Relaxed structures: amorphous Ge30S50Te20

A learned potential made each cell by melting and quenching, and DFT then relaxed it at 0 K.

A cell of the glass, with its volume free (Ge30S50Te20), relaxed in r2SCAN+rVV10:
100
Lattice="14.4839 0 0 0 14.4839 0 0 0 14.4839" pbc="T T T"
S 8.299 0.894 0.076
S 13.099 14.038 0.052
S 13.398 6.82 0.398
Ge 0.016 12.351 0.481
Ge 0.359 5.09 0.568
S 8.569 9.089 0.553
S 10.082 12.309 0.736
Ge 8.176 11.17 1.125
Ge 8.031 2.83 1.164
S 14.195 3.2 1.57
Ge 9.383 14.212 1.65
S 10.158 6.346 1.806
S 5.927 3.368 1.907
Te 2.528 5.562 1.943
S 2.886 1.536 1.982
Ge 13.857 9.989 2.155
Ge 12.188 7.003 2.261
Te 4.725 9.018 2.289
S 5.568 14.065 2.347
S 11.002 0.971 2.488
Ge 1.663 3.266 2.73
Ge 9.17 8.317 2.665
S 14.119 12.12 2.701
Ge 4.913 1.633 2.917
S 11.994 9.134 3.013
S 1.095 8.846 3.054
Ge 7.614 13.592 3.23
S 7.684 11.364 3.32
Te 9.48 2.706 3.366
Te 6.697 7.327 3.402
S 13.328 5.841 3.852
S 1.65 14.143 4.208
Ge 0.249 7.426 4.517
Te 7.026 4.707 4.575
S 1.257 3.158 4.912
S 4.695 1.94 5.125
Ge 2.535 1.372 5.331
S 7.848 14.382 5.267
S 4.492 12.819 5.361
Te 10.641 5.905 5.522
S 1.966 6.524 5.604
S 4.256 9.358 6.025
Ge 0.899 13.655 6.267
S 13.192 14.196 6.326
S 13.826 8.47 6.398
Ge 6.418 13.15 6.441
Te 8.124 6.008 6.743
Ge 3.522 11.358 6.749
S 1.284 11.493 6.724
S 7.251 11.162 7.025
Ge 11.772 7.483 7.2
S 2.122 0.672 7.412
S 4.669 6.064 7.433
Ge 1.017 7.243 7.504
S 10.561 9.277 7.55
Ge 4.28 8.203 7.937
S 6.25 0.055 8.162
S 9.685 12.917 8.346
Te 12.893 0.96 8.362
S 0.072 5.577 8.632
Te 8.413 3.246 8.723
S 2.223 8.541 8.833
S 4.579 2.937 8.93
Ge 6.094 10.979 8.918
S 4.004 11.747 8.876
S 12.854 11.731 8.954
Ge 12.738 6.713 9.316
S 5.966 8.776 9.312
Ge 11.554 13.483 9.432
Ge 4.961 5.081 9.519
Ge 11.596 9.966 9.476
Ge 7.942 13.846 9.451
S 13.397 8.714 10.041
Te 7.467 5.321 10.248
S 1.533 2.781 10.291
S 7.085 12.062 10.602
Te 8.408 1.428 10.908
Ge 3.663 2.293 10.876
S 3.612 6.056 10.912
Te 11.117 5.564 10.986
S 3.804 0.035 11.085
Te 9.656 9.686 11.233
S 0.364 13.459 11.269
S 11.225 13.472 11.648
S 12.84 2.104 11.944
Ge 0.475 2.811 12.217
Ge 13.133 14.386 12.334
Ge 2.086 14.26 12.478
S 4.802 3.008 12.594
Te 10.961 7.754 12.625
Te 5.852 9.899 12.684
S 0.577 4.96 12.824
Ge 4.038 5.17 13.084
Te 8.39 4.22 13.509
S 1.524 1.557 13.684
Te 6.549 6.26 13.711
Te 4.004 8.509 14.248
Te 6.178 12.114 14.196
S 13.927 10.217 14.426
Te 2.548 12.601 14.41

A cell of the glass, with its volume free (Ge30S50Te20), relaxed in r2SCAN+rVV10:
100
Lattice="14.5465 0 0 0 14.5465 0 0 0 14.5465" pbc="T T T"
Ge 14.516 8.26 0.25
S 13.747 14.228 0.169
S 1.772 1.898 0.91
Ge 1.551 11.368 0.91
S 10.474 0.433 0.988
Ge 8.8 2.437 0.99
S 4.991 3.742 1.036
Te 9.77 8.243 0.978
Te 13.282 4.014 1.108
S 3.043 9.865 1.576
S 8.338 12.069 1.682
Ge 4.925 11.09 1.769
S 7.256 0.905 2.007
S 11.913 11.812 2.038
Ge 3.162 3.103 2.148
Ge 13.48 13.391 2.227
Ge 10.152 13.159 2.274
Te 9.981 6.056 2.546
Ge 6.024 2.556 2.663
Ge 12.601 5.936 2.729
Te 13.739 8.266 2.718
S 1.995 4.886 2.776
S 6.223 9.595 2.826
S 0.809 12.323 2.809
S 4.634 12.953 2.927
Ge 7.92 10.878 3.56
S 7.27 4.129 3.68
S 4.174 1.926 3.767
S 13.346 0.439 3.863
S 10.417 2.607 3.873
Te 10.152 9.76 4.252
S 9.943 13.583 4.431
S 12.881 4.939 4.739
Ge 11.299 0.75 4.771
Ge 2.42 5.067 4.925
Ge 4.967 12.034 4.952
Ge 8.549 2.979 5.105
S 4.59 5.366 5.229
S 3.843 10.147 5.315
S 7.145 11.894 5.395
S 1.464 6.98 5.496
Te 9.115 7.665 5.64
S 1.659 3.228 5.914
Te 7.39 0.919 6.073
Ge 13.958 6.351 6.064
S 12.972 8.34 6.241
S 4.058 13.294 6.549
S 9.052 4.5 6.702
S 11.399 1.003 6.994
Ge 3.059 11.331 7.043
S 0.868 11.511 6.995
Ge 4.722 5.324 7.45
S 5.994 7.12 7.703
Ge 9.284 0.672 7.833
Ge 1.347 4.149 7.9
S 13.903 5.2 7.998
Te 9.29 8.801 8.186
S 5.643 3.463 8.301
Ge 7.836 3.893 8.495
S 2.802 5.696 8.529
Ge 12.959 8.571 8.494
S 3.93 10.218 8.768
S 12.607 10.771 8.848
Te 9.135 12.77 8.81
Ge 0.286 10.701 8.999
S 1.492 2.297 9.124
S 0.531 8.495 9.261
Te 11.056 7.094 9.401
S 8.893 2.158 9.468
Ge 6.43 6.888 9.871
S 8.139 5.423 10.121
S 1.144 11.982 10.6
Ge 3.217 11.145 10.659
S 6.785 8.894 10.795
S 4.615 6.353 11.042
S 4.574 12.845 11.192
Ge 1.395 2.862 11.281
Te 13.896 4.407 11.406
Te 8.637 12.733 11.504
Te 11.673 1.06 11.716
Ge 5.019 8.289 12.091
S 1.344 0.811 12.178
S 3.147 9.548 12.194
S 3.198 3.587 12.436
Te 10.496 3.369 12.702
Te 10.825 11.788 12.863
Te 7.945 2.349 12.991
Te 9.434 6.848 13.14
Ge 4.288 13.022 13.403
Ge 2.904 1.649 13.544
S 12.949 7.354 13.483
Ge 14.188 5.471 13.721
S 4.873 0.599 13.826
Ge 11.694 14.097 13.777
Te 7.097 5.588 13.873
S 2.161 12.965 14.02
Te 1.92 6.634 14.145
S 0.013 10.403 14.165
S 5.723 11.559 14.267
Te 5.653 7.846 14.526

A cell of the glass, with its volume free (Ge30S50Te20), relaxed in r2SCAN+rVV10:
100
Lattice="14.3826 0 0 0 14.3826 0 0 0 14.3826" pbc="T T T"
Ge 8.549 12.238 0.149
S 1.029 12.405 0.066
Te 0.647 1.8 0.224
S 5.455 4.457 0.173
Te 11.969 2.543 0.321
Ge 9.364 3.367 0.359
S 0.436 9.103 0.468
S 6.669 13.342 0.631
S 9.002 5.597 0.695
Ge 13.736 11.057 0.716
Ge 4.322 8.082 0.947
S 3.942 10.293 0.949
S 6.542 8.034 0.97
Ge 6.863 5.856 1.132
Te 1.648 4.051 1.379
Te 13.491 5.828 1.591
Te 11.649 8.115 1.637
S 9.393 11.104 1.874
S 8.721 2.321 2.309
S 3.367 6.712 2.518
Ge 6.473 12.736 2.749
S 4.855 2.278 2.792
Te 0.368 1.108 2.913
S 13.247 11.274 2.882
S 11.072 14.245 2.942
Te 9.475 7.767 3.246
Ge 6.894 2.992 3.28
S 4.37 13.302 3.282
Ge 13.146 13.488 3.339
S 6.805 5.367 3.404
S 6.382 10.588 3.394
Ge 9.753 12.55 3.523
Te 0.179 6.745 3.922
S 7.943 13.736 4.095
Ge 4.698 6.027 4.177
S 2.881 10.177 4.486
Ge 4.675 11.503 4.545
Te 11.566 4.241 4.792
Ge 4.701 2.46 5.047
S 10.666 11.4 5.231
Ge 9.958 9.236 5.331
Te 14.211 4.438 5.386
S 3.691 4.463 5.444
S 5.432 7.749 5.398
S 6.899 2.592 5.466
Te 13.325 14.086 5.905
S 3.496 0.906 6.096
Ge 3.492 8.718 6.064
S 11.708 8.266 6.374
S 8.825 5.973 6.457
Ge 11.051 6.108 6.489
S 1.893 7.256 6.529
S 5.652 12.08 6.482
Te 0.92 12.244 6.534
S 8.216 9.535 6.798
Ge 4.965 14.063 7.359
Ge 8.257 7.59 7.861
S 3.556 9.779 8.028
S 6.515 1.037 8.143
S 12.065 5.416 8.396
Te 11.091 13.183 8.402
S 6.242 6.952 8.616
Ge 1.94 8.28 8.577
S 14.053 1.086 8.893
S 3.978 13.092 9.12
Te 13.993 9.257 9.181
Te 0.534 11.804 9.186
S 3.004 2.273 9.434
S 8.758 4.284 9.444
S 9.615 7.854 9.625
Ge 10.399 5.76 9.823
Te 7.208 12.193 9.955
Ge 12.28 0.42 10.08
Ge 7.041 5.54 10.13
Ge 7.365 0.561 10.296
Te 2.896 6.609 10.272
Te 9.935 11.579 10.433
Ge 3.784 0.45 10.514
Ge 1.121 1.719 10.477
S 10.957 2.105 10.694
S 5.561 3.999 10.813
S 5.795 9.082 11.445
S 1.914 0 11.679
Te 0.268 3.81 11.681
S 5.521 0.681 11.796
Ge 3.727 8.5 11.845
S 2.473 10.377 11.914
S 13.052 13.746 11.909
Ge 12.155 3.29 12.202
Te 11.282 5.723 12.242
S 7.575 6.298 12.165
Ge 5.988 11.232 12.379
Ge 11.256 12.636 12.608
Ge 6.724 4.301 12.696
S 8.136 2.623 13.006
S 8.181 10.57 13.147
S 3.255 7.18 13.616
S 11.959 10.798 13.67
S 9.816 13.905 13.711
Ge 2.06 10.435 14.099

A cell of the glass, with its volume free (Ge30S50Te20), relaxed in r2SCAN+rVV10:
100
Lattice="14.1724 0 0 0 14.1724 0 0 0 14.1724" pbc="T T T"
Ge 4.74 9.059 0.093
Te 2.556 12.778 0.104
Ge 8.089 0.075 0.547
Te 3.292 1.286 0.599
S 0.764 5.475 0.62
Ge 10.94 12.006 0.858
Te 4 4.468 1.154
Ge 12.807 5.764 1.186
S 2.904 8.591 1.324
Te 0.748 1.991 1.414
S 5.962 10.415 1.368
Ge 13.047 9.187 1.531
S 10.94 9.904 1.596
S 8.883 12.462 1.64
S 12.535 13.426 1.579
S 7.482 1.809 1.913
Te 8.232 6.328 2.331
Te 12.008 3.61 2.372
S 0.366 10.459 2.592
S 12.597 7.357 2.728
Te 5.7 6.832 3.289
Ge 13.368 12.228 3.27
Ge 5.94 9.53 3.422
S 5.653 13.358 3.398
Ge 7.025 0.849 3.91
Ge 0.944 1.243 3.891
S 0.991 5.362 4.053
S 3.059 1.915 4.231
Te 8.255 10.203 4.341
S 9.078 0.065 4.448
Te 8.818 4.602 4.398
S 0.868 13.193 4.402
Ge 13.421 4.128 4.503
S 4.201 10.44 4.544
S 11.618 11.542 4.481
S 3.201 7.272 5.121
Ge 5.319 12.231 5.308
S 13.727 2.108 5.419
S 6.112 2.252 5.427
Ge 2.548 5.014 5.717
S 12.153 5.267 5.984
S 14.128 8.699 6.038
Ge 4.103 1.329 6.104
Te 6.066 6.885 6.179
Te 8.8 6.573 6.281
Ge 9.473 0.602 6.535
Ge 12.004 11.974 6.628
Te 7.331 11.332 6.669
S 3.942 13.355 6.716
Ge 1.992 8.062 6.791
S 9.872 2.808 6.862
Ge 13.405 6.812 6.966
S 11.443 14.054 7.248
S 10.609 10.403 7.414
Te 0.264 12.087 7.567
S 1.249 6.095 7.78
S 3.608 2.575 7.925
S 7.727 0.44 7.983
Ge 8.489 2.443 8.549
Te 3.255 9.558 8.462
S 11.908 7.223 8.555
S 14.104 2.333 8.958
Ge 11.815 9.416 9.014
S 7.411 4.184 9.342
Ge 2.075 1.728 9.414
Te 4.634 7.338 9.523
Te 7.231 8.149 9.785
Te 5.997 12.085 9.816
Te 13.686 10.899 9.962
S 9.93 12.673 10.128
Te 2.557 13.435 10.075
S 9.841 1.988 10.372
S 10.352 5.304 10.563
S 5.678 1.636 10.753
S 10.441 9.06 10.783
Ge 0.094 3.424 10.911
S 13.835 5.621 10.958
Ge 8.724 3.944 11.184
S 2.226 2.975 11.285
Ge 8.987 0.101 11.399
Ge 6.604 10.133 11.404
S 5.065 4.763 11.496
Ge 6.558 13.985 11.512
Ge 10.024 11.062 11.661
Ge 11.999 4.974 12.041
Te 0.837 13.284 12.241
S 2.646 7.09 12.296
S 12.667 2.859 12.416
S 4.58 10.275 12.382
Ge 5.672 2.918 12.832
S 8.202 10.725 12.898
S 11.682 11.856 12.932
S 8.007 3.793 13.172
Ge 4.341 5.867 13.254
S 9.807 0.669 13.416
S 13.883 8.823 13.645
S 6.187 13.626 13.702
S 11.257 6.135 13.773
S 6.021 7.333 13.768
Ge 1.474 7.498 14.116

A cell of the glass, with its volume free (Ge30S50Te20), relaxed in r2SCAN+rVV10:
100
Lattice="14.2415 0 0 0 14.2415 0 0 0 14.2415" pbc="T T T"
Te 6.943 11.91 0.013
S 0.301 10.276 0.233
Ge 12.744 2.165 0.397
Ge 1.032 8.19 0.409
S 14.03 0.521 1.136
Te 10.791 10.853 1.068
S 2.364 4.434 1.327
S 13.896 6.754 1.494
S 8.716 2.985 1.604
Te 9.467 6.779 1.7
S 2.798 8.039 1.793
Te 5.71 13.727 1.785
S 12.257 3.62 2.015
Ge 1.64 6.217 2.437
Te 4.615 11.304 2.452
Ge 12.047 8.557 2.751
Ge 10.516 2.524 2.881
S 8.313 8.462 3.003
S 10.933 0.351 3.063
Te 5.894 5.471 3.125
Ge 13.187 0.348 3.243
Te 4.974 2.825 3.373
Ge 1.639 12.205 3.452
Te 9.914 10.204 3.627
S 2.665 0.103 3.874
S 13.906 9.468 3.892
S 13.566 12.644 4.119
S 13.88 2.052 4.531
S 1.467 6.032 4.638
Te 6.102 10.315 4.571
S 12.048 6.626 4.671
S 10.228 3.496 4.864
Ge 14.109 7.582 4.992
S 7.88 0.64 5.2
Ge 1.446 1.089 5.4
S 2.07 10.751 5.401
Te 4.894 6.174 5.594
Te 6.02 2.1 5.745
Ge 9.539 1.791 6.164
Ge 4.105 10.875 6.16
S 2.597 2.812 6.373
S 11.188 0.362 6.698
S 10.547 9.278 6.671
S 4.704 12.996 6.701
Ge 11.784 7.395 6.799
S 0.923 13.931 7.058
Te 7.073 6.17 7.193
S 13.941 7.812 7.227
S 13.601 3.927 7.358
Te 7.049 8.921 7.702
S 8.82 2.952 7.926
S 10.702 5.806 7.908
Ge 2.955 13.594 7.896
Ge 1.401 3.49 8.146
Te 4.351 9.137 8.118
Ge 11.053 10.423 8.554
S 13.089 11.317 8.577
Ge 10.415 14.074 8.741
S 2.364 5.408 8.829
S 9.486 11.971 8.787
S 6.877 0.214 8.915
Ge 12.34 4.728 9.007
S 2.291 11.848 9.153
S 4.9 2.89 9.45
Ge 3.409 1.21 9.536
Ge 8.715 1.448 9.639
S 1.328 2.014 9.832
S 10.9 8.627 9.896
S 12.137 0.137 10.201
S 11.327 3.178 10.243
S 5.861 11.372 10.31
Ge 3.736 4.579 10.401
Ge 12.862 12.374 10.568
S 13.3 5.802 10.72
Ge 3.764 11.865 10.807
Ge 6.534 13.455 10.833
S 5.209 6.176 10.925
S 0.104 9.217 10.944
Ge 12.204 9.281 11.56
Te 4.082 0.038 11.861
S 0.41 12.792 11.876
Te 7.559 2.861 12.004
Ge 12.246 4.258 11.982
S 11.502 11.325 12.045
S 2.616 3.835 12.171
S 3.155 10.386 12.344
Te 8.065 8.845 12.36
Ge 0.954 10.695 12.376
Te 8.454 13.401 12.546
S 1.459 7.077 12.783
S 13.899 3.274 13.1
Ge 5.207 6.055 13.193
S 11.9 7.845 13.205
S 10.57 4.939 13.316
S 10.981 1.271 13.564
Ge 2.869 5.529 13.63
Ge 9.527 2.956 13.728
Te 5.955 8.382 14.048
Ge 9.979 8.591 14.134
Te 6.034 3.858 14.213

A cell of the glass, with its volume free (Ge30S50Te20), relaxed in r2SCAN+rVV10:
100
Lattice="14.318 0 0 0 14.318 0 0 0 14.318" pbc="T T T"
S 1.168 14.274 0.186
Te 9.348 6.312 0.293
Ge 11.073 0.024 0.429
S 6.055 12.581 0.535
Ge 2.618 10.371 0.569
S 0.378 10.419 0.749
S 12.372 12.588 0.9
S 3.022 8.218 0.98
Ge 5.204 8.169 1.392
Ge 7.905 13.436 1.449
Te 13.179 7.289 1.69
Te 9.069 2.532 1.875
Ge 0.604 3.859 1.945
S 5.829 6.128 2.052
S 3.074 11.808 2.213
S 11.09 1.284 2.272
Ge 5.282 11.625 2.393
S 2.03 5.46 2.548
S 8.994 11.777 2.462
Te 12.463 4.789 2.588
S 7.563 0.898 2.815
S 5.968 9.552 2.916
S 1.546 2.166 3.113
Te 9.73 8.437 3.759
S 1.372 9.179 3.877
Ge 2.672 3.894 4.019
Ge 13.596 8.422 4.002
S 4.856 3.574 4.209
Ge 5.472 5.735 4.208
Te 11.769 10.233 4.228
S 5.922 12.775 4.189
Ge 8.045 11.965 4.507
Te 14.2 12.78 4.481
S 4.033 7.194 5.096
S 7.454 5.751 5.219
Te 13.385 2.234 5.303
Ge 1.242 10.78 5.42
S 13.598 6.702 5.46
Te 9.275 13.936 5.69
Te 8.119 9.706 5.792
S 1.808 4.327 6.013
S 3.212 11.424 6.083
Ge 0.382 0.168 6.368
Te 2.942 0.576 6.656
Te 11.079 2.386 6.688
Ge 3.23 5.882 6.713
Ge 0.123 7.765 7.222
S 0.064 9.983 7.16
Ge 6.908 5.583 7.395
S 10.693 7.712 7.563
Te 6.12 11.449 7.604
Ge 3.835 9.847 7.764
Te 10.252 12.476 7.841
S 4.848 4.874 7.893
S 8.105 3.876 8.229
S 1.961 6.946 8.225
S 2.464 2.183 8.375
S 7.252 7.557 8.394
Te 12.069 3.999 8.729
S 5.987 0.694 8.778
Ge 12.572 7.824 8.797
Te 13.942 13.787 8.761
Ge 9.3 7.257 9.244
Ge 9.722 4.832 9.481
S 2.66 10.974 9.538
S 12.466 9.89 9.741
Te 9.867 0.006 9.806
Ge 1.624 0.754 9.883
Te 6.773 11.334 10.24
Ge 7.337 13.858 10.198
Ge 4.921 1.125 10.689
S 12.36 6.671 10.736
S 4.39 8.192 10.707
S 4.433 3.301 10.828
S 3.222 14.021 11.026
S 9.289 8.55 11.071
Ge 11.495 8.684 11.323
Ge 2.885 9.757 11.323
S 0.657 2.164 11.367
S 6.805 5.877 11.368
Te 9.649 3.434 11.725
S 1.019 8.616 11.932
S 14.058 12.133 11.864
S 6.551 0.52 12.085
Ge 5.203 7.038 12.421
Ge 14.09 10.162 12.927
S 12.224 0.822 12.99
Ge 4.583 3.683 12.999
Ge 7.875 4.852 13.032
S 3.507 11.136 13.003
S 3.658 5.695 13.331
S 12.002 9.402 13.34
Ge 1.516 1.859 13.395
Ge 13.615 13.49 13.596
S 6.37 8.358 13.814
S 9.063 13.927 13.925
S 3.606 2.056 14.144
S 6.519 3.451 14.101
S 0.318 3.643 14.086
Te 11.355 4.424 14.116
